Relaxed structures from a DFT study of interstitial Al at the Lomer edge dislocation in Si (Fd-3m)

They can include metastable forms and reference structures, such as a clean host or a free molecule. Learned potentials proposed many of the starting structures, and made any amorphous part.

The defect in the dipole's cell (AlSi560, charge +1), relaxed in r2SCAN:
561
Lattice="19.118 -19.3038 -1.9265 19.1181 19.3038 1.9234 0 0 15.3992" pbc="T T T"
Si 19.241 -17.191 0.032
Si 17.425 -15.798 0.018
Si 21.25 -15.832 0.007
Si 15.895 -11.672 0
Si 19.632 -11.727 0
Si 23.471 -11.726 -0.001
Si 12.128 -11.553 -0.001
Si 25.45 -10.368 -0.002
Si 10.194 -10.29 -0.001
Si 14.05 -10.288 -0.001
Si 17.784 -10.311 -0.001
Si 21.554 -10.337 -0.002
Si 8.269 -6.472 -0.001
Si 12.111 -6.47 -0.001
Si 15.822 -6.307 -0.001
Si 19.526 -6.191 -0.002
Si 23.39 -6.166 -0.002
Si 31.248 -6.057 -0.003
Si 27.336 -6.048 -0.003
Si 10.189 -5.237 -0.001
Si 6.486 -5.022 -0.001
Si 13.893 -5.021 -0.001
Si 17.574 -4.813 -0.002
Si 21.39 -4.805 -0.002
Si 33.323 -4.767 -0.003
Si 25.281 -4.741 -0.003
Si 29.293 -4.587 -0.003
Al 33.887 -1.869 -0.003
Si 9.001 -1.244 -0.001
Si 11.382 -1.245 -0.001
Si 5.413 -0.762 0
Si 14.974 -0.765 -0.002
Si 1.551 -0.697 0
Si 18.847 -0.71 -0.002
Si 22.72 -0.668 -0.002
Si 31.813 -0.579 -0.003
Si 36.033 -0.601 -0.003
Si 26.663 -0.549 -0.003
Si 18.87 -18.565 1.931
Si 17.598 -14.456 1.941
Si 21.41 -14.473 1.935
Si 19.546 -13.084 1.931
Si 23.407 -13.122 1.927
Si 15.831 -12.981 1.927
Si 10.192 -9.01 1.924
Si 14.047 -9.005 1.924
Si 17.781 -8.977 1.924
Si 21.55 -8.949 1.924
Si 25.444 -8.936 1.924
Si 29.302 -8.938 1.923
Si 8.259 -7.747 1.924
Si 12.122 -7.744 1.924
Si 15.891 -7.618 1.924
Si 19.625 -7.556 1.923
Si 23.467 -7.566 1.923
Si 27.369 -7.49 1.924
Si 10.188 -3.992 1.924
Si 6.578 -3.721 1.924
Si 13.801 -3.72 1.923
Si 17.384 -3.458 1.923
Si 21.21 -3.435 1.923
Si 25.152 -3.346 1.923
Si 29.267 -3.148 1.941
Si 8.5 -2.476 1.924
Si 11.878 -2.478 1.924
Si 4.983 -2.094 1.925
Si 15.397 -2.097 1.923
Si 19.194 -2.052 1.923
Si 23.05 -2.02 1.923
Si 27.041 -1.897 1.927
Si 7.942 1.895 1.925
Si 12.448 1.892 1.924
Si 3.949 2.029 1.928
Si 16.451 2.019 1.923
Si 20.31 2.053 1.923
Si 24.108 2.099 1.923
Si 27.627 2.485 1.927
Si 31.024 2.481 1.94
Si 10.195 3.108 1.924
Si 6.051 3.347 1.926
Si 14.344 3.339 1.924
Si 18.292 3.435 1.924
Si 22.119 3.46 1.923
Si 25.702 3.726 1.924
Si 32.945 3.728 1.921
Si 29.325 3.991 1.923
Si 8.254 7.479 1.924
Si 12.128 7.475 1.924
Si 16.036 7.564 1.924
Si 19.879 7.56 1.923
Si 23.613 7.623 1.923
Si 27.382 7.747 1.922
Si 10.19 8.918 1.924
Si 14.054 8.925 1.924
Si 17.953 8.951 1.924
Si 21.722 8.983 1.923
Si 25.456 9.009 1.923
Si 23.676 12.995 1.923
Si 16.109 13.123 1.924
Si 19.975 13.104 1.924
Si 18.105 14.489 1.924
Si 21.922 14.49 1.923
Si 33.426 -3.406 2.012
Si 35.595 -2.032 1.984
Si 31.496 -1.937 1.956
Si 34.581 2.139 1.952
Si 12.128 -11.554 3.848
Si 25.451 -10.367 3.85
Si 10.194 -10.291 3.849
Si 14.048 -10.287 3.85
Si 17.783 -10.31 3.85
Si 8.269 -6.472 3.849
Si 12.11 -6.469 3.848
Si 15.822 -6.306 3.848
Si 19.526 -6.19 3.848
Si 23.39 -6.165 3.848
Si 10.189 -5.237 3.849
Si 6.486 -5.022 3.849
Si 13.893 -5.02 3.849
Si 17.574 -4.812 3.848
Si 21.39 -4.804 3.848
Si 25.281 -4.741 3.85
Si 9 -1.245 3.849
Si 11.382 -1.245 3.849
Si 14.974 -0.765 3.848
Si 18.847 -0.71 3.848
Si 22.72 -0.667 3.848
Si 31.957 -0.55 3.849
Si 7.545 0.545 3.849
Si 12.84 0.543 3.849
Si 16.783 0.667 3.848
Si 20.656 0.71 3.848
Si 24.527 0.766 3.849
Si 34.1 0.777 3.846
Si 28.119 1.244 3.847
Si 10.194 4.568 3.849
Si 14.218 4.735 3.849
Si 18.113 4.804 3.848
Si 21.93 4.815 3.848
Si 25.609 5.025 3.849
Si 33.025 5.029 3.848
Si 29.318 5.239 3.848
Si 8.233 6.033 3.85
Si 12.156 6.029 3.849
Si 16.11 6.162 3.849
Si 19.976 6.193 3.848
Si 23.68 6.311 3.848
Si 27.394 6.472 3.847
Si 31.238 6.475 3.846
Si 17.953 10.342 3.848
Si 21.722 10.319 3.848
Si 25.455 10.293 3.848
Si 14.052 10.358 3.85
Si 19.874 11.738 3.849
Si 23.61 11.681 3.847
Si 22.111 15.848 3.848
Si 18.307 15.853 3.845
Si 20.304 17.265 3.847
Si 19.209 -17.231 3.857
Si 21.226 -15.853 3.851
Si 17.396 -15.83 3.851
Si 15.893 -11.67 3.851
Si 19.634 -11.723 3.854
Si 23.472 -11.723 3.851
Si 21.556 -10.334 3.851
Si 27.334 -6.051 3.854
Si 31.236 -6.077 3.865
Si 33.301 -4.816 3.922
Si 29.29 -4.597 3.864
Si 5.41 -0.764 3.85
Si 1.542 -0.703 3.853
Si 35.921 -0.635 3.874
Si 26.66 -0.544 3.851
Si 3.607 0.673 3.851
Si 30.502 1.24 3.851
Si 6.172 4.743 3.851
Si 16.029 11.723 3.851
Si 12.121 11.803 3.853
Si 18.853 -18.586 5.773
Si 17.583 -14.474 5.773
Si 21.401 -14.483 5.773
Si 19.536 -13.096 5.773
Si 23.401 -13.128 5.772
Si 15.827 -12.985 5.774
Si 10.193 -9.011 5.774
Si 14.046 -9.003 5.773
Si 17.78 -8.975 5.773
Si 21.551 -8.944 5.773
Si 25.444 -8.936 5.775
Si 29.299 -8.946 5.779
Si 8.26 -7.747 5.774
Si 12.122 -7.743 5.774
Si 15.89 -7.616 5.774
Si 19.625 -7.555 5.773
Si 23.469 -7.564 5.773
Si 27.369 -7.493 5.778
Si 10.19 -3.992 5.774
Si 6.58 -3.722 5.774
Si 13.802 -3.72 5.774
Si 17.385 -3.457 5.773
Si 21.212 -3.434 5.773
Si 25.158 -3.342 5.773
Si 33.456 -3.344 5.786
Si 29.303 -3.116 5.774
Si 8.502 -2.477 5.774
Si 11.879 -2.478 5.774
Si 4.984 -2.098 5.775
Si 15.398 -2.097 5.773
Si 19.195 -2.052 5.773
Si 23.053 -2.02 5.773
Si 35.568 -2.026 5.775
Si 27.053 -1.896 5.774
Si 31.561 -1.902 5.773
Si 7.939 1.894 5.774
Si 12.448 1.892 5.774
Si 3.94 2.026 5.776
Si 16.45 2.019 5.773
Si 20.308 2.053 5.773
Si 24.105 2.099 5.773
Si 34.528 2.108 5.774
Si 27.625 2.479 5.773
Si 31.007 2.476 5.774
Si 10.193 3.106 5.774
Si 6.045 3.343 5.774
Si 14.343 3.338 5.774
Si 18.291 3.434 5.773
Si 22.117 3.46 5.773
Si 25.702 3.722 5.773
Si 32.926 3.726 5.772
Si 29.316 3.991 5.771
Si 8.255 7.479 5.775
Si 12.128 7.475 5.774
Si 16.036 7.563 5.774
Si 19.879 7.56 5.773
Si 23.613 7.623 5.773
Si 27.382 7.746 5.773
Si 10.191 8.917 5.776
Si 14.054 8.924 5.775
Si 17.953 8.951 5.774
Si 21.722 8.983 5.773
Si 25.456 9.009 5.772
Si 23.675 12.995 5.771
Si 16.11 13.115 5.782
Si 19.971 13.106 5.774
Si 18.102 14.492 5.779
Si 21.921 14.49 5.773
Si 19.209 -17.231 7.69
Si 21.225 -15.853 7.694
Si 17.396 -15.831 7.695
Si 15.893 -11.67 7.696
Si 19.633 -11.724 7.692
Si 23.47 -11.726 7.694
Si 12.127 -11.554 7.699
Si 25.448 -10.371 7.696
Si 10.194 -10.291 7.699
Si 14.047 -10.287 7.697
Si 17.783 -10.311 7.697
Si 21.555 -10.335 7.694
Si 8.27 -6.473 7.699
Si 12.111 -6.469 7.699
Si 15.822 -6.305 7.699
Si 19.527 -6.19 7.698
Si 23.393 -6.163 7.698
Si 27.343 -6.04 7.697
Si 31.264 -6.047 7.697
Si 10.19 -5.237 7.699
Si 6.487 -5.023 7.699
Si 13.894 -5.02 7.699
Si 17.574 -4.812 7.698
Si 21.392 -4.804 7.698
Si 33.331 -4.754 7.697
Si 25.285 -4.739 7.697
Si 29.306 -4.579 7.697
Si 9 -1.245 7.698
Si 11.382 -1.245 7.699
Si 5.409 -0.765 7.699
Si 14.974 -0.765 7.698
Si 1.539 -0.706 7.699
Si 18.847 -0.709 7.698
Si 22.72 -0.667 7.698
Si 35.903 -0.663 7.697
Si 26.663 -0.544 7.697
Si 31.963 -0.545 7.697
Si 7.544 0.545 7.699
Si 12.84 0.543 7.699
Si 3.604 0.67 7.699
Si 16.783 0.667 7.698
Si 20.656 0.71 7.698
Si 24.528 0.766 7.698
Si 34.098 0.77 7.697
Si 28.122 1.244 7.697
Si 30.504 1.243 7.697
Si 10.192 4.566 7.698
Si 6.168 4.74 7.698
Si 14.218 4.734 7.698
Si 18.113 4.804 7.698
Si 21.929 4.815 7.698
Si 25.609 5.024 7.697
Si 33.019 5.028 7.697
Si 29.316 5.237 7.697
Si 8.23 6.029 7.697
Si 12.155 6.027 7.698
Si 16.11 6.161 7.698
Si 19.976 6.192 7.697
Si 23.68 6.31 7.698
Si 27.394 6.471 7.698
Si 31.234 6.475 7.697
Si 17.957 10.338 7.701
Si 21.722 10.32 7.697
Si 25.455 10.294 7.697
Si 14.053 10.356 7.701
Si 16.035 11.718 7.706
Si 19.875 11.739 7.699
Si 23.61 11.682 7.697
Si 12.115 11.792 7.713
Si 22.115 15.845 7.698
Si 18.291 15.867 7.699
Si 20.307 17.253 7.698
Si 18.87 -18.565 9.616
Si 17.597 -14.456 9.605
Si 21.409 -14.474 9.611
Si 19.546 -13.085 9.614
Si 23.406 -13.123 9.618
Si 15.83 -12.981 9.62
Si 10.192 -9.01 9.624
Si 14.047 -9.005 9.623
Si 17.781 -8.977 9.622
Si 21.549 -8.949 9.621
Si 25.442 -8.938 9.619
Si 29.298 -8.947 9.615
Si 8.259 -7.746 9.624
Si 12.123 -7.744 9.624
Si 15.89 -7.618 9.623
Si 19.625 -7.556 9.622
Si 23.467 -7.567 9.621
Si 27.367 -7.495 9.616
Si 10.19 -3.992 9.624
Si 6.58 -3.722 9.624
Si 13.802 -3.72 9.624
Si 17.385 -3.457 9.623
Si 21.212 -3.434 9.622
Si 25.158 -3.342 9.621
Si 33.456 -3.344 9.608
Si 29.303 -3.117 9.62
Si 8.501 -2.477 9.623
Si 11.879 -2.478 9.624
Si 4.984 -2.098 9.624
Si 15.398 -2.097 9.623
Si 19.195 -2.052 9.623
Si 23.053 -2.02 9.622
Si 35.567 -2.026 9.618
Si 27.052 -1.896 9.621
Si 31.56 -1.902 9.621
Si 7.939 1.894 9.623
Si 12.448 1.892 9.623
Si 3.94 2.026 9.623
Si 16.45 2.019 9.623
Si 20.308 2.053 9.623
Si 24.105 2.099 9.622
Si 34.527 2.108 9.619
Si 27.625 2.479 9.621
Si 31.007 2.476 9.621
Si 10.193 3.106 9.623
Si 6.045 3.344 9.623
Si 14.343 3.338 9.624
Si 18.291 3.434 9.623
Si 22.117 3.46 9.623
Si 25.702 3.722 9.622
Si 32.926 3.726 9.622
Si 29.316 3.991 9.623
Si 8.25 7.472 9.623
Si 12.127 7.472 9.623
Si 16.037 7.561 9.624
Si 19.882 7.557 9.623
Si 23.613 7.624 9.622
Si 27.382 7.747 9.622
Si 10.184 8.906 9.623
Si 14.055 8.92 9.623
Si 17.956 8.946 9.624
Si 21.722 8.984 9.623
Si 25.456 9.01 9.623
Si 23.678 12.994 9.622
Si 16.109 13.129 9.624
Si 19.974 13.107 9.623
Si 18.108 14.493 9.623
Si 21.925 14.488 9.623
Si 19.24 -17.192 11.515
Si 17.425 -15.799 11.528
Si 21.25 -15.833 11.538
Si 15.895 -11.672 11.547
Si 19.632 -11.727 11.545
Si 23.471 -11.726 11.545
Si 12.128 -11.553 11.548
Si 25.45 -10.368 11.545
Si 10.194 -10.29 11.549
Si 14.049 -10.288 11.548
Si 17.784 -10.311 11.547
Si 21.554 -10.337 11.546
Si 8.269 -6.472 11.549
Si 12.111 -6.47 11.548
Si 15.822 -6.306 11.548
Si 19.526 -6.191 11.547
Si 23.39 -6.166 11.546
Si 27.333 -6.052 11.54
Si 31.235 -6.078 11.528
Si 10.189 -5.237 11.549
Si 6.486 -5.022 11.549
Si 13.893 -5.021 11.548
Si 17.574 -4.813 11.547
Si 21.39 -4.805 11.547
Si 33.3 -4.817 11.471
Si 25.281 -4.742 11.544
Si 29.29 -4.598 11.529
Si 9 -1.245 11.548
Si 11.381 -1.245 11.549
Si 5.41 -0.764 11.548
Si 14.974 -0.765 11.548
Si 1.542 -0.703 11.546
Si 18.847 -0.71 11.548
Si 22.72 -0.667 11.547
Si 31.957 -0.551 11.545
Si 35.921 -0.636 11.52
Si 26.66 -0.544 11.544
Si 7.545 0.545 11.549
Si 12.84 0.543 11.548
Si 3.607 0.673 11.548
Si 16.783 0.667 11.548
Si 20.656 0.71 11.547
Si 24.527 0.766 11.547
Si 34.1 0.776 11.547
Si 28.119 1.244 11.546
Si 30.501 1.24 11.544
Si 10.193 4.567 11.548
Si 6.171 4.742 11.547
Si 14.218 4.734 11.549
Si 18.113 4.804 11.548
Si 21.93 4.815 11.548
Si 25.609 5.026 11.546
Si 33.025 5.029 11.546
Si 29.318 5.239 11.546
Si 8.232 6.03 11.549
Si 12.155 6.027 11.549
Si 16.11 6.161 11.549
Si 19.977 6.192 11.549
Si 23.68 6.311 11.547
Si 27.394 6.472 11.548
Si 31.238 6.475 11.547
Si 17.956 10.338 11.546
Si 21.722 10.319 11.548
Si 25.455 10.294 11.548
Si 14.052 10.356 11.546
Si 16.035 11.718 11.541
Si 19.875 11.739 11.547
Si 23.61 11.682 11.548
Si 12.114 11.792 11.534
Si 22.115 15.845 11.548
Si 18.291 15.867 11.547
Si 20.306 17.253 11.548
Si 33.426 -3.406 13.381
Si 35.594 -2.033 13.41
Si 31.497 -1.937 13.438
Si 34.581 2.139 13.442
Si 18.957 -18.47 13.473
Si 17.593 -14.467 13.473
Si 21.407 -14.476 13.472
Si 19.541 -13.09 13.472
Si 23.406 -13.123 13.472
Si 15.832 -12.983 13.473
Si 10.192 -9.01 13.474
Si 14.048 -9.005 13.473
Si 17.781 -8.978 13.473
Si 21.55 -8.949 13.472
Si 25.444 -8.936 13.471
Si 29.302 -8.938 13.471
Si 8.259 -7.747 13.474
Si 12.123 -7.744 13.473
Si 15.891 -7.618 13.473
Si 19.625 -7.557 13.472
Si 23.467 -7.566 13.471
Si 27.369 -7.491 13.47
Si 10.188 -3.992 13.474
Si 6.578 -3.721 13.474
Si 13.801 -3.72 13.473
Si 17.384 -3.458 13.472
Si 21.21 -3.436 13.472
Si 25.151 -3.347 13.47
Si 29.267 -3.148 13.453
Si 8.5 -2.476 13.473
Si 11.878 -2.478 13.474
Si 4.982 -2.094 13.474
Si 15.397 -2.097 13.473
Si 19.194 -2.052 13.473
Si 23.05 -2.02 13.472
Si 27.041 -1.897 13.467
Si 7.942 1.895 13.473
Si 12.448 1.892 13.473
Si 3.949 2.028 13.47
Si 16.451 2.019 13.473
Si 20.31 2.053 13.473
Si 24.108 2.099 13.472
Si 27.627 2.485 13.467
Si 31.024 2.482 13.455
Si 10.195 3.107 13.474
Si 6.051 3.346 13.472
Si 14.344 3.338 13.474
Si 18.292 3.434 13.473
Si 22.119 3.459 13.473
Si 25.702 3.726 13.471
Si 32.944 3.728 13.473
Si 29.325 3.992 13.471
Si 8.254 7.478 13.473
Si 12.128 7.475 13.473
Si 16.036 7.563 13.473
Si 19.88 7.56 13.474
Si 23.613 7.623 13.472
Si 27.382 7.747 13.473
Si 10.19 8.917 13.471
Si 14.054 8.924 13.472
Si 17.953 8.951 13.473
Si 21.722 8.983 13.473
Si 25.456 9.009 13.473
Si 23.675 12.995 13.473
Si 16.109 13.115 13.465
Si 19.971 13.106 13.473
Si 18.102 14.492 13.467
Si 21.921 14.49 13.473
Si 7.547 0.547 15.399
Si 12.84 0.543 15.398
Si 3.613 0.682 15.399
Si 16.783 0.667 15.398
Si 20.656 0.71 15.397
Si 24.528 0.765 15.397
Si 34.174 0.881 15.397
Si 28.102 1.254 15.396
Si 30.485 1.302 15.397
Si 10.194 4.568 15.398
Si 6.171 4.742 15.398
Si 14.218 4.735 15.398
Si 18.113 4.804 15.398
Si 21.93 4.815 15.398
Si 25.61 5.025 15.397
Si 33.025 5.031 15.397
Si 29.32 5.238 15.397
Si 8.233 6.032 15.398
Si 12.156 6.029 15.398
Si 16.11 6.162 15.398
Si 19.977 6.193 15.398
Si 23.681 6.311 15.397
Si 27.396 6.471 15.397
Si 31.237 6.476 15.397
Si 17.953 10.342 15.399
Si 21.722 10.319 15.398
Si 25.454 10.294 15.398
Si 14.051 10.358 15.397
Si 16.029 11.723 15.396
Si 19.874 11.738 15.397
Si 23.61 11.682 15.398
Si 12.121 11.802 15.394
Si 22.111 15.848 15.399
Si 18.308 15.853 15.401
Si 20.304 17.265 15.399
